Relaxed structures from a DFT study of gaseous SF4; name: sulfur tetrafluoride

They can include metastable forms and fragments. An ion may have rearranged or come apart. Learned potentials proposed many of the starting structures.

The neutral form of SF4 (4 F and 1 S atoms, singlet), relaxed in ωB97X-D3(BJ):
5
pbc="F F F"
S 0.35 0.248 0.086
F 0.251 -1.298 -0.064
F -1.127 0.675 -0.153
F -0.038 0.05 1.679
F 0.565 0.325 -1.549

The cation of SF4 (4 F and 1 S atoms, charge +1, doublet), relaxed in ωB97X-D3(BJ):
5
pbc="F F F"
S 0.219 0.137 0.049
F 0.072 -1.346 -0.097
F -1.171 0.656 -0.151
F 0.177 0.154 1.61
F 0.704 0.399 -1.412

The anion of SF4 (4 F and 1 S atoms, charge -1, doublet), relaxed in ωB97X-D3(BJ):
5
pbc="F F F"
S -0.172 -0.121 -0.039
F 1.032 -1.393 0.069
F -0.946 1.453 -0.05
F -0.248 -0.099 1.714
F 0.334 0.16 -1.694
